Relaxed structures from a DFT study of an adatom of Mo on the Se face on free-standing monolayer MoSSe (Janus 2H)

They can include metastable forms and reference structures, such as a clean host or a free molecule. Learned potentials proposed many of the starting structures, and made any amorphous part.

A slab (Mo37S36Se36, charge +2, net moment 4 μB), relaxed in r2SCAN+rVV10:
109
Lattice="19.4219 0 0 -9.7109 16.8198 0 0 0 19" pbc="T T F"
Mo 19.369 0.004 7.011
Se 3.271 1.882 8.726
Se 16.147 1.895 8.72
Se -0.011 1.953 8.702
Se -1.639 4.702 8.75
Se 1.632 4.705 8.744
Se 6.459 13.05 8.738
Se 9.72 13.042 8.719
Se -6.454 13.051 8.749
Se -8.022 15.836 8.704
Se 8.005 15.839 8.674
Se -4.819 15.879 8.746
Se 4.819 15.891 8.741
Se 6.494 1.871 8.757
Se 9.71 1.871 8.768
Se 12.925 1.878 8.757
Se 4.869 4.686 8.755
Se 8.097 4.674 8.767
Se 11.322 4.676 8.769
Se 14.55 4.69 8.76
Se -3.242 7.486 8.77
Se -0.002 7.487 8.767
Se 3.241 7.486 8.764
Se 6.475 7.473 8.766
Se 9.711 7.469 8.768
Se 12.947 7.475 8.772
Se -4.848 10.271 8.77
Se -1.616 10.28 8.776
Se 1.618 10.281 8.772
Se 4.85 10.271 8.762
Se 8.09 10.257 8.754
Se 11.338 10.258 8.758
Se -3.228 13.075 8.769
Se 0.002 13.081 8.773
Se 3.232 13.08 8.76
Se -1.607 15.882 8.767
Se 1.608 15.885 8.764
Mo 3.249 0.009 10.412
Mo 12.94 0.008 10.448
Mo 16.176 0.028 10.406
Mo 19.418 0.001 10.366
Mo 1.637 2.804 10.407
Mo 4.864 2.809 10.437
Mo 14.556 2.811 10.44
Mo 17.768 2.801 10.417
Mo 0 5.602 10.443
Mo 3.242 5.61 10.448
Mo 6.478 11.204 10.445
Mo 9.712 11.203 10.437
Mo -4.858 14.019 10.446
Mo 4.866 14.023 10.435
Mo 8.109 13.997 10.401
Mo 11.321 13.99 10.417
Mo 6.481 0.002 10.451
Mo 9.712 0.004 10.462
Mo 8.093 2.807 10.46
Mo 11.323 2.807 10.461
Mo 6.479 5.606 10.458
Mo 9.71 5.608 10.464
Mo 12.939 5.608 10.463
Mo 16.176 5.61 10.454
Mo -1.622 8.408 10.465
Mo 1.623 8.407 10.462
Mo 4.86 8.41 10.459
Mo 8.092 8.404 10.458
Mo 11.327 8.404 10.461
Mo 14.564 8.41 10.467
Mo -3.237 11.211 10.466
Mo 0.004 11.215 10.468
Mo 3.242 11.215 10.458
Mo 12.947 11.204 10.454
Mo -1.618 14.019 10.464
Mo 1.624 14.019 10.459
S 0.001 1.849 11.902
S 3.236 1.868 11.946
S -8.112 15.896 11.904
S 8.106 15.892 11.894
S 6.47 1.872 11.973
S 9.709 1.872 11.986
S 12.948 1.873 11.974
S 16.178 1.869 11.958
S -1.624 4.655 11.958
S 1.623 4.653 11.955
S 4.857 4.668 11.972
S 8.091 4.672 11.986
S 11.325 4.673 11.988
S 14.56 4.67 11.978
S -3.24 7.471 11.986
S 0.003 7.463 11.977
S 3.241 7.47 11.981
S 6.476 7.474 11.984
S 9.709 7.475 11.987
S 12.943 7.474 11.988
S -4.86 10.28 11.987
S -1.618 10.278 11.989
S 1.626 10.28 11.985
S 4.864 10.282 11.979
S 8.097 10.279 11.972
S 11.323 10.278 11.976
S -6.489 13.085 11.962
S -3.245 13.089 11.98
S 0.006 13.087 11.986
S 3.255 13.091 11.975
S 6.496 13.09 11.951
S 9.708 13.079 11.951
S -4.867 15.896 11.96
S -1.62 15.89 11.984
S 1.624 15.89 11.982
S 4.873 15.9 11.953

A slab (Mo37S36Se36, charge +2, net moment 2 μB), relaxed in r2SCAN+rVV10:
109
Lattice="19.4219 0 0 -9.7109 16.8198 0 0 0 19" pbc="T T F"
Mo 0.006 0.004 7.093
Se -0.024 1.949 8.61
Se 3.271 1.886 8.625
Se 16.147 1.896 8.637
Se 9.717 13.037 8.635
Se -8.029 15.827 8.619
Se 8.036 15.858 8.585
Se 6.497 1.873 8.665
Se 9.713 1.872 8.68
Se 12.927 1.878 8.673
Se -1.643 4.697 8.671
Se 1.633 4.704 8.654
Se 4.872 4.689 8.663
Se 8.1 4.676 8.679
Se 11.325 4.676 8.685
Se 14.549 4.69 8.678
Se -3.242 7.484 8.685
Se -0.003 7.481 8.679
Se 3.242 7.487 8.674
Se 6.478 7.475 8.678
Se 9.713 7.469 8.683
Se 12.947 7.474 8.688
Se -4.849 10.269 8.686
Se -1.618 10.279 8.688
Se 1.618 10.28 8.682
Se 4.853 10.273 8.674
Se 8.09 10.256 8.67
Se 11.338 10.255 8.677
Se -6.46 13.048 8.671
Se -3.231 13.076 8.681
Se 0.001 13.08 8.683
Se 3.236 13.082 8.673
Se 6.469 13.056 8.657
Se -4.818 15.881 8.657
Se -1.605 15.883 8.677
Se 1.612 15.886 8.676
Se 4.831 15.896 8.661
Mo 0.002 0.001 10.313
Mo 3.246 0.023 10.319
Mo 16.188 0.042 10.329
Mo 1.642 2.795 10.314
Mo 4.862 2.807 10.343
Mo 17.763 2.792 10.343
Mo 4.87 14.025 10.349
Mo 8.128 14.001 10.323
Mo 11.305 13.986 10.341
Mo 6.482 0.006 10.36
Mo 9.713 0.004 10.373
Mo 12.944 0.008 10.363
Mo 8.095 2.807 10.37
Mo 11.325 2.808 10.376
Mo 14.556 2.809 10.358
Mo 0.001 5.595 10.356
Mo 3.246 5.608 10.357
Mo 6.479 5.607 10.369
Mo 9.71 5.606 10.379
Mo 12.94 5.608 10.38
Mo 16.174 5.611 10.373
Mo -1.62 8.406 10.378
Mo 1.622 8.407 10.371
Mo 4.86 8.409 10.37
Mo 8.095 8.403 10.373
Mo 11.327 8.403 10.379
Mo 14.564 8.408 10.383
Mo -3.24 11.212 10.379
Mo 0.002 11.214 10.378
Mo 3.244 11.215 10.369
Mo 6.48 11.206 10.36
Mo 9.711 11.202 10.355
Mo 12.947 11.201 10.372
Mo -4.863 14.022 10.359
Mo -1.618 14.02 10.374
Mo 1.624 14.021 10.37
S 0.004 1.854 11.831
S -8.103 15.894 11.832
S 8.112 15.896 11.827
S 3.237 1.87 11.86
S 6.469 1.874 11.884
S 9.708 1.871 11.899
S 12.947 1.872 11.893
S 16.175 1.871 11.886
S 1.627 4.648 11.865
S -1.623 4.656 11.879
S 4.857 4.666 11.882
S 8.09 4.671 11.9
S 11.325 4.672 11.906
S 14.56 4.669 11.897
S -3.238 7.472 11.905
S 0.004 7.459 11.89
S 3.241 7.469 11.891
S 6.475 7.472 11.897
S 9.708 7.472 11.905
S 12.944 7.473 11.907
S -4.858 10.278 11.905
S -1.617 10.278 11.902
S 1.626 10.278 11.896
S 4.863 10.281 11.892
S 8.095 10.277 11.889
S 11.323 10.275 11.896
S -6.49 13.084 11.88
S -3.247 13.091 11.892
S 0.004 13.087 11.897
S 3.256 13.092 11.883
S 6.498 13.092 11.864
S 9.707 13.074 11.88
S -4.869 15.903 11.869
S -1.621 15.891 11.895
S 1.624 15.89 11.895
S 4.875 15.899 11.867

A slab (Mo37S36Se36, net moment 6 μB), relaxed in r2SCAN+rVV10:
109
Lattice="19.4219 0 0 -9.7109 16.8198 0 0 0 19" pbc="T T F"
Mo 0.005 -0.001 6.884
Se 8.058 15.866 8.85
Se 0.001 1.91 8.851
Se 3.252 1.876 8.883
Se 6.481 1.87 8.899
Se 9.712 1.869 8.902
Se 12.944 1.871 8.899
Se 16.172 1.878 8.883
Se -1.623 4.686 8.893
Se 1.624 4.685 8.893
Se 4.861 4.675 8.899
Se 8.094 4.672 8.902
Se 11.329 4.673 8.902
Se 14.562 4.677 8.899
Se -3.238 7.479 8.901
Se 0 7.478 8.901
Se 3.238 7.478 8.901
Se 6.474 7.474 8.901
Se 9.711 7.473 8.901
Se 12.947 7.475 8.901
Se -4.854 10.277 8.901
Se -1.618 10.279 8.903
Se 1.618 10.279 8.903
Se 4.853 10.276 8.901
Se 8.091 10.272 8.898
Se 11.33 10.273 8.898
Se -6.466 13.071 8.892
Se -3.234 13.081 8.9
Se 0.001 13.082 8.903
Se 3.235 13.081 8.901
Se 6.465 13.07 8.891
Se 9.711 13.065 8.881
Se -8.056 15.864 8.851
Se -4.841 15.884 8.892
Se -1.614 15.885 8.902
Se 1.617 15.885 8.902
Se 4.843 15.884 8.893
Mo 0.001 0 10.539
Mo 3.245 0.006 10.576
Mo 6.478 0.001 10.59
Mo 9.712 0 10.594
Mo 12.946 0.002 10.59
Mo 16.179 0.008 10.576
Mo 1.629 2.806 10.577
Mo 4.861 2.805 10.588
Mo 8.095 2.804 10.593
Mo 11.329 2.804 10.593
Mo 14.563 2.807 10.588
Mo 17.795 2.807 10.577
Mo -3.239 5.609 10.59
Mo 0.001 5.605 10.586
Mo 3.24 5.608 10.59
Mo 6.476 5.607 10.592
Mo 9.711 5.606 10.593
Mo 12.947 5.608 10.592
Mo -4.856 8.41 10.593
Mo -1.619 8.41 10.593
Mo 1.619 8.41 10.593
Mo 4.856 8.409 10.593
Mo 8.092 8.408 10.591
Mo 11.329 8.408 10.592
Mo -3.237 11.213 10.592
Mo 0 11.213 10.594
Mo 3.237 11.213 10.593
Mo 6.474 11.209 10.589
Mo 9.71 11.207 10.586
Mo 12.947 11.21 10.588
Mo -4.857 14.017 10.586
Mo -1.618 14.017 10.593
Mo 1.619 14.017 10.593
Mo 4.857 14.017 10.586
Mo 8.095 14.006 10.575
Mo 11.326 14.006 10.576
S 0.001 1.857 12.077
S 3.238 1.868 12.103
S 6.475 1.869 12.114
S 9.712 1.869 12.116
S 12.95 1.87 12.114
S 16.186 1.869 12.103
S -1.619 4.666 12.108
S 1.621 4.666 12.108
S 4.857 4.671 12.114
S 8.093 4.672 12.116
S 11.33 4.673 12.116
S 14.566 4.673 12.114
S -3.237 7.475 12.115
S 0 7.472 12.114
S 3.237 7.474 12.115
S 6.475 7.475 12.116
S 9.711 7.475 12.115
S 12.947 7.476 12.116
S -4.857 10.28 12.115
S -1.619 10.279 12.116
S 1.619 10.279 12.116
S 4.857 10.279 12.115
S 8.093 10.278 12.113
S 11.328 10.279 12.112
S -6.481 13.084 12.107
S -3.241 13.084 12.113
S 0 13.083 12.116
S 3.242 13.084 12.113
S 6.481 13.084 12.106
S 9.71 13.082 12.102
S -8.103 15.891 12.076
S -4.86 15.889 12.107
S -1.618 15.886 12.116
S 1.62 15.886 12.116
S 4.862 15.89 12.107
S 8.104 15.891 12.075

A slab (Mo37S36Se36, net moment 6 μB), relaxed in r2SCAN+rVV10:
109
Lattice="19.4219 0 0 -9.7109 16.8198 0 0 0 19" pbc="T T F"
Mo 17.81 0.927 6.801
Se 0.01 1.874 8.948
Se 16.178 1.874 8.946
Se 8.094 15.875 8.946
Se 3.246 1.873 8.979
Se 6.477 1.87 8.983
Se 9.71 1.87 8.983
Se 12.941 1.874 8.978
Se -1.618 4.683 8.964
Se 1.627 4.677 8.979
Se 4.859 4.674 8.985
Se 8.093 4.673 8.985
Se 11.327 4.674 8.985
Se 14.559 4.676 8.979
Se -3.239 7.477 8.98
Se 0.002 7.477 8.98
Se 3.239 7.477 8.983
Se 6.475 7.475 8.985
Se 9.71 7.475 8.985
Se 12.946 7.476 8.983
Se -4.856 10.278 8.982
Se -1.618 10.279 8.98
Se 1.619 10.279 8.982
Se 4.856 10.276 8.983
Se 8.093 10.275 8.985
Se 11.329 10.276 8.982
Se -6.473 13.079 8.979
Se -3.236 13.082 8.98
Se 0 13.082 8.98
Se 3.237 13.08 8.979
Se 6.475 13.072 8.979
Se 9.711 13.072 8.979
Se -8.082 15.88 8.965
Se -4.852 15.886 8.979
Se -1.618 15.886 8.982
Se 1.617 15.886 8.979
Se 4.847 15.88 8.964
Mo 0.001 0 10.645
Mo 16.187 0 10.644
Mo -1.617 2.803 10.645
Mo 3.237 0.002 10.665
Mo 6.475 0 10.672
Mo 9.712 0.001 10.672
Mo 12.95 0.003 10.665
Mo 1.63 2.81 10.678
Mo 4.86 2.804 10.674
Mo 8.093 2.803 10.675
Mo 11.327 2.804 10.674
Mo 14.557 2.809 10.678
Mo 0.003 5.605 10.666
Mo 3.24 5.61 10.674
Mo 6.476 5.607 10.676
Mo 9.711 5.607 10.676
Mo 12.946 5.609 10.674
Mo 16.184 5.604 10.665
Mo -4.856 8.41 10.672
Mo -1.618 8.409 10.67
Mo 1.619 8.41 10.673
Mo 4.856 8.41 10.675
Mo 8.093 8.409 10.676
Mo 11.329 8.41 10.675
Mo -6.474 11.212 10.672
Mo -3.237 11.213 10.671
Mo 0 11.213 10.672
Mo 3.237 11.213 10.672
Mo 6.473 11.21 10.674
Mo 9.713 11.209 10.674
Mo -4.855 14.016 10.67
Mo -1.618 14.017 10.671
Mo 1.62 14.017 10.67
Mo 4.859 14.016 10.665
Mo 8.093 14.004 10.678
Mo 11.327 14.016 10.665
S -0.003 1.867 12.174
S 3.24 1.868 12.196
S 6.476 1.867 12.198
S 9.711 1.868 12.197
S 12.947 1.868 12.196
S 16.19 1.866 12.173
S -1.618 4.663 12.181
S 1.62 4.675 12.196
S 4.857 4.673 12.198
S 8.093 4.672 12.199
S 11.33 4.673 12.198
S 14.567 4.674 12.196
S -3.236 7.471 12.192
S -0.001 7.472 12.192
S 3.237 7.477 12.198
S 6.474 7.476 12.199
S 9.712 7.475 12.199
S 12.949 7.477 12.198
S -4.855 10.279 12.195
S -1.618 10.278 12.194
S 1.618 10.279 12.195
S 4.854 10.279 12.198
S 8.093 10.278 12.198
S 11.331 10.278 12.198
S -6.476 13.085 12.192
S -3.237 13.082 12.194
S 0.002 13.083 12.194
S 3.241 13.085 12.192
S 6.473 13.081 12.196
S 9.713 13.08 12.196
S -8.1 15.89 12.181
S -4.858 15.886 12.191
S -1.618 15.885 12.195
S 1.624 15.887 12.191
S 4.866 15.891 12.179
S 8.093 15.891 12.173

A slab (Mo37S36Se36, net moment 4 μB), relaxed in r2SCAN+rVV10:
109
Lattice="19.4219 0 0 -9.7109 16.8198 0 0 0 19" pbc="T T F"
Mo 9.651 16.77 7.14
Se 7.848 15.751 8.38
Se 0.041 2.002 8.48
Se -7.944 15.851 8.487
Se 3.275 1.889 8.595
Se 6.495 1.874 8.638
Se 9.71 1.869 8.645
Se 12.926 1.869 8.622
Se 16.157 1.882 8.562
Se -1.629 4.7 8.6
Se 1.645 4.71 8.612
Se 4.871 4.685 8.636
Se 8.097 4.674 8.645
Se 11.325 4.673 8.636
Se 14.557 4.685 8.615
Se -3.236 7.486 8.624
Se 0.003 7.485 8.63
Se 3.241 7.485 8.64
Se 6.473 7.474 8.642
Se 9.71 7.47 8.634
Se 12.949 7.475 8.628
Se -4.844 10.272 8.624
Se -1.615 10.28 8.637
Se 1.614 10.277 8.643
Se 4.841 10.266 8.636
Se 8.082 10.261 8.618
Se 11.338 10.264 8.612
Se 6.431 13.031 8.596
Se -6.447 13.056 8.598
Se -3.224 13.079 8.632
Se -0.002 13.079 8.644
Se 3.216 13.071 8.631
Se 9.711 13.055 8.558
Se -4.805 15.888 8.614
Se -1.606 15.884 8.643
Se 1.601 15.88 8.64
Se 4.791 15.877 8.601
Mo 0.01 -0.001 10.141
Mo 16.155 0.012 10.248
Mo 8.085 13.991 10.238
Mo 3.271 0.021 10.282
Mo 6.487 0.002 10.328
Mo 9.711 0 10.339
Mo 12.934 0 10.319
Mo 1.652 2.817 10.278
Mo 4.867 2.809 10.316
Mo 8.099 2.807 10.337
Mo 11.329 2.806 10.328
Mo 14.563 2.804 10.289
Mo 17.779 2.797 10.257
Mo -3.239 5.611 10.305
Mo 0.003 5.603 10.303
Mo 3.245 5.614 10.325
Mo 6.481 5.61 10.335
Mo 9.715 5.609 10.331
Mo 12.948 5.608 10.319
Mo -4.854 8.41 10.319
Mo -1.62 8.408 10.323
Mo 1.618 8.409 10.331
Mo 4.856 8.409 10.335
Mo 8.095 8.41 10.324
Mo 11.331 8.41 10.317
Mo -6.469 11.208 10.304
Mo -3.237 11.211 10.324
Mo -0.002 11.211 10.335
Mo 3.233 11.21 10.332
Mo 6.468 11.202 10.314
Mo 9.711 11.212 10.284
Mo -4.854 14.019 10.304
Mo -1.618 14.015 10.334
Mo 1.614 14.014 10.333
Mo 4.848 14.013 10.299
Mo 11.32 14 10.253
S -0.003 1.82 11.711
S -8.13 15.904 11.713
S 8.129 15.906 11.687
S 3.234 1.868 11.821
S 12.961 1.873 11.836
S 16.193 1.857 11.788
S -1.62 4.644 11.808
S 1.616 4.66 11.828
S 14.574 4.663 11.828
S -3.238 7.468 11.841
S -0.004 7.46 11.842
S 9.717 7.483 11.849
S 12.949 7.477 11.842
S -4.862 10.28 11.841
S 8.103 10.29 11.832
S 11.324 10.291 11.825
S -6.498 13.093 11.808
S -3.25 13.083 11.844
S 3.246 13.086 11.846
S 6.491 13.095 11.81
S 9.704 13.098 11.781
S -4.863 15.887 11.831
S 4.873 15.892 11.815
S 6.474 1.872 11.852
S 9.718 1.873 11.859
S 4.858 4.671 11.851
S 8.099 4.677 11.859
S 11.337 4.676 11.851
S 3.236 7.474 11.857
S 6.48 7.481 11.856
S -1.624 10.274 11.852
S 1.617 10.276 11.857
S 4.858 10.282 11.853
S -0.002 13.079 11.859
S -1.619 15.884 11.86
S 1.622 15.885 11.857

A slab (Mo37S36Se36, charge +1, net moment 5 μB), relaxed in r2SCAN+rVV10:
109
Lattice="19.4219 0 0 -9.7109 16.8198 0 0 0 19" pbc="T T F"
Mo -9.711 16.818 6.993
Se 0 1.956 8.726
Se -8.016 15.841 8.727
Se 8.017 15.841 8.727
Se 3.261 1.883 8.755
Se 6.49 1.872 8.78
Se 9.711 1.869 8.788
Se 12.933 1.872 8.78
Se 16.161 1.883 8.756
Se -1.632 4.701 8.77
Se 1.632 4.701 8.769
Se 4.866 4.684 8.78
Se 8.097 4.674 8.788
Se 11.326 4.674 8.788
Se 14.556 4.684 8.78
Se -3.239 7.484 8.788
Se 0 7.484 8.787
Se 3.24 7.484 8.788
Se 6.475 7.475 8.788
Se 9.711 7.471 8.788
Se 12.948 7.475 8.788
Se -4.849 10.272 8.788
Se -1.616 10.28 8.793
Se 1.617 10.28 8.793
Se 4.85 10.272 8.788
Se 8.088 10.264 8.78
Se 11.335 10.264 8.78
Se -6.455 13.055 8.769
Se -3.229 13.078 8.787
Se 0 13.08 8.793
Se 3.23 13.078 8.788
Se 6.456 13.056 8.77
Se 9.711 13.054 8.756
Se -4.823 15.882 8.769
Se -1.609 15.883 8.787
Se 1.61 15.883 8.788
Se 4.824 15.882 8.77
Mo 0 0 10.39
Mo 3.255 0.011 10.441
Mo 16.168 0.011 10.442
Mo 1.637 2.812 10.441
Mo 17.786 2.812 10.442
Mo 8.094 13.996 10.442
Mo 11.329 13.996 10.441
Mo 6.481 0.003 10.472
Mo 9.711 0.002 10.482
Mo 12.941 0.003 10.473
Mo 4.863 2.807 10.462
Mo 8.096 2.806 10.479
Mo 11.327 2.806 10.479
Mo 14.56 2.807 10.462
Mo 0 5.604 10.467
Mo 3.243 5.611 10.472
Mo 6.478 5.607 10.479
Mo 9.711 5.606 10.481
Mo 12.944 5.608 10.479
Mo 16.179 5.611 10.473
Mo -1.619 8.409 10.482
Mo 1.62 8.409 10.482
Mo 4.858 8.409 10.482
Mo 8.094 8.406 10.479
Mo 11.329 8.406 10.479
Mo 14.565 8.409 10.482
Mo -3.238 11.212 10.482
Mo 0 11.213 10.486
Mo 3.239 11.212 10.482
Mo 6.474 11.206 10.473
Mo 9.711 11.205 10.462
Mo 12.949 11.206 10.472
Mo -4.857 14.018 10.467
Mo -1.618 14.018 10.482
Mo 1.619 14.018 10.482
Mo 4.858 14.018 10.467
S 0.001 1.852 11.929
S -8.106 15.894 11.929
S 8.107 15.894 11.929
S 3.238 1.869 11.976
S 6.473 1.872 11.996
S 9.711 1.872 12.005
S 12.95 1.872 11.996
S 16.184 1.869 11.976
S -1.622 4.662 11.985
S 1.623 4.662 11.985
S 4.858 4.669 11.996
S 8.093 4.672 12.005
S 11.329 4.673 12.005
S 14.565 4.669 11.996
S -3.239 7.472 12.004
S 0 7.466 12
S 3.239 7.472 12.004
S 6.477 7.474 12.005
S 9.711 7.475 12.005
S 12.946 7.474 12.005
S -4.859 10.279 12.004
S -1.62 10.278 12.007
S 1.621 10.278 12.008
S 4.859 10.278 12.004
S 8.097 10.278 11.996
S 11.326 10.278 11.996
S -6.484 13.084 11.985
S -3.244 13.086 12
S 0 13.084 12.007
S 3.245 13.086 12
S 6.485 13.084 11.986
S 9.711 13.081 11.976
S -4.862 15.894 11.985
S -1.62 15.888 12.004
S 1.62 15.889 12.004
S 4.863 15.894 11.985

A slab (Mo37S36Se36, charge +1, net moment 5 μB), relaxed in r2SCAN+rVV10:
109
Lattice="19.4219 0 0 -9.7109 16.8198 0 0 0 19" pbc="T T F"
Mo 17.816 0.922 6.9
Se 0.02 1.88 8.864
Se 3.259 1.872 8.874
Se 6.481 1.869 8.882
Se 9.705 1.869 8.881
Se 12.927 1.872 8.872
Se 16.168 1.88 8.861
Se -1.618 4.687 8.869
Se 1.633 4.689 8.873
Se 4.864 4.676 8.881
Se 8.093 4.673 8.883
Se 11.322 4.677 8.88
Se 14.554 4.689 8.873
Se -3.239 7.482 8.88
Se 0.003 7.482 8.88
Se 3.241 7.481 8.881
Se 6.476 7.475 8.883
Se 9.71 7.475 8.884
Se 12.945 7.481 8.882
Se -4.854 10.279 8.885
Se -1.618 10.28 8.885
Se 1.618 10.279 8.884
Se 4.853 10.273 8.881
Se 8.093 10.269 8.881
Se 11.333 10.273 8.882
Se -6.469 13.077 8.881
Se -3.235 13.081 8.885
Se -0.001 13.081 8.885
Se 3.233 13.077 8.88
Se 6.467 13.062 8.873
Se 9.72 13.061 8.874
Se -8.079 15.878 8.87
Se -4.848 15.884 8.881
Se -1.618 15.884 8.884
Se 1.613 15.884 8.88
Se 4.844 15.878 8.868
Se 8.093 15.863 8.864
Mo 3.238 0.003 10.565
Mo 6.476 0.002 10.574
Mo 9.711 0.002 10.574
Mo 12.949 0.003 10.563
Mo -1.618 2.811 10.552
Mo 1.639 2.815 10.559
Mo 4.863 2.806 10.571
Mo 8.093 2.805 10.576
Mo 11.324 2.806 10.57
Mo 14.548 2.815 10.559
Mo 0.003 5.605 10.564
Mo 3.243 5.611 10.571
Mo 6.477 5.608 10.575
Mo 9.709 5.608 10.575
Mo 12.943 5.611 10.57
Mo 16.183 5.605 10.564
Mo -1.618 8.408 10.574
Mo 1.621 8.41 10.574
Mo 4.858 8.409 10.575
Mo 8.093 8.407 10.576
Mo 11.328 8.409 10.576
Mo 14.565 8.409 10.574
Mo -3.237 11.213 10.577
Mo 0.001 11.213 10.577
Mo 3.239 11.212 10.574
Mo 6.473 11.206 10.571
Mo 9.712 11.206 10.571
Mo 12.947 11.211 10.574
Mo -4.856 14.017 10.574
Mo -1.618 14.017 10.577
Mo 1.621 14.018 10.573
Mo 4.859 14.015 10.564
Mo 8.093 13.993 10.559
Mo 11.327 14.015 10.565
Mo -9.703 16.816 10.553
Mo 6.468 16.816 10.551
S 0.006 1.872 12.067
S 3.241 1.874 12.091
S 6.476 1.87 12.099
S 9.711 1.87 12.098
S 12.947 1.874 12.09
S 16.181 1.872 12.066
S -1.618 4.667 12.084
S 1.625 4.672 12.09
S 4.858 4.674 12.097
S 8.093 4.673 12.1
S 11.328 4.673 12.097
S 14.561 4.671 12.09
S -3.238 7.469 12.094
S 0.002 7.47 12.094
S 3.239 7.476 12.098
S 6.475 7.475 12.1
S 9.711 7.475 12.1
S 12.947 7.475 12.098
S -4.857 10.278 12.099
S -1.618 10.276 12.099
S 1.621 10.278 12.099
S 4.857 10.277 12.098
S 8.093 10.276 12.097
S 11.329 10.277 12.099
S -6.478 13.084 12.095
S -3.238 13.083 12.1
S 0.003 13.084 12.099
S 3.243 13.084 12.093
S 6.477 13.077 12.09
S 9.708 13.077 12.091
S -8.096 15.888 12.085
S -4.859 15.889 12.094
S -1.617 15.887 12.099
S 1.624 15.89 12.093
S 4.861 15.888 12.083
S 8.092 15.88 12.067

A slab (Mo37S36Se36, charge +1, net moment 5 μB), relaxed in HSE06:
109
Lattice="19.289 0 0 -9.6445 16.7047 0 0 0 19" pbc="T T F"
Mo 17.69 0.925 6.855
Se 0.011 1.862 8.929
Se 3.235 1.858 8.933
Se 6.436 1.856 8.942
Se 9.639 1.856 8.942
Se 12.84 1.858 8.933
Se 16.065 1.862 8.929
Se 4.83 4.644 8.94
Se 8.037 4.641 8.943
Se 11.245 4.645 8.94
Se -1.607 4.655 8.933
Se 1.619 4.656 8.933
Se 14.455 4.657 8.933
Se -3.216 7.431 8.942
Se 0.002 7.43 8.941
Se 3.218 7.429 8.942
Se 6.431 7.423 8.943
Se 9.644 7.424 8.943
Se 12.856 7.43 8.942
Se -4.821 10.209 8.945
Se -1.607 10.21 8.947
Se 1.607 10.209 8.945
Se 4.82 10.203 8.942
Se 8.037 10.2 8.94
Se 11.255 10.203 8.942
Se -6.424 12.987 8.942
Se -3.213 12.992 8.947
Se -0.001 12.992 8.947
Se 3.211 12.988 8.941
Se 6.422 12.974 8.933
Se 9.653 12.974 8.934
Se -8.024 15.769 8.934
Se -4.816 15.775 8.942
Se -1.607 15.775 8.945
Se 1.601 15.775 8.941
Se 4.81 15.769 8.933
Se 8.037 15.764 8.93
Mo 3.215 0.003 10.618
Mo 6.43 0.002 10.627
Mo 9.644 0.002 10.627
Mo 12.86 0.003 10.618
Mo -1.607 2.792 10.609
Mo 1.624 2.793 10.609
Mo 4.828 2.786 10.622
Mo 8.037 2.786 10.627
Mo 11.247 2.786 10.622
Mo 14.452 2.793 10.608
Mo 0.003 5.567 10.618
Mo 3.22 5.572 10.622
Mo 6.432 5.569 10.627
Mo 9.643 5.569 10.627
Mo 12.855 5.572 10.622
Mo 16.072 5.567 10.618
Mo -4.824 8.352 10.627
Mo -1.607 8.351 10.627
Mo 1.609 8.352 10.627
Mo 4.824 8.351 10.627
Mo 8.037 8.35 10.627
Mo 11.251 8.351 10.627
Mo -6.431 11.135 10.627
Mo -3.215 11.136 10.63
Mo 0.001 11.136 10.63
Mo 3.217 11.135 10.627
Mo 6.429 11.13 10.622
Mo 9.645 11.13 10.622
Mo -4.823 13.921 10.627
Mo -1.607 13.921 10.63
Mo 1.609 13.922 10.627
Mo 4.825 13.919 10.618
Mo 8.038 13.903 10.609
Mo 11.25 13.919 10.618
Mo -9.638 16.701 10.609
Mo 6.424 16.701 10.609
S 0.007 1.86 12.116
S 3.216 1.863 12.134
S 6.43 1.858 12.143
S 9.645 1.858 12.142
S 12.859 1.863 12.134
S 16.068 1.86 12.116
S -1.607 4.637 12.133
S 1.614 4.638 12.134
S 4.825 4.641 12.141
S 8.038 4.641 12.145
S 11.251 4.641 12.141
S 14.461 4.638 12.134
S -3.216 7.419 12.14
S 0.002 7.419 12.14
S 3.217 7.423 12.143
S 6.431 7.424 12.145
S 9.644 7.424 12.145
S 12.858 7.423 12.143
S -4.824 10.207 12.145
S -1.607 10.206 12.145
S 1.61 10.207 12.144
S 4.824 10.207 12.143
S 8.037 10.206 12.141
S 11.25 10.207 12.143
S -6.434 12.993 12.141
S -3.216 12.994 12.145
S 0.003 12.994 12.145
S 3.22 12.994 12.14
S 6.435 12.988 12.134
S 9.64 12.988 12.135
S -8.04 15.778 12.133
S -4.825 15.78 12.14
S -1.607 15.779 12.144
S 1.611 15.781 12.14
S 4.826 15.779 12.132
S 8.037 15.769 12.117
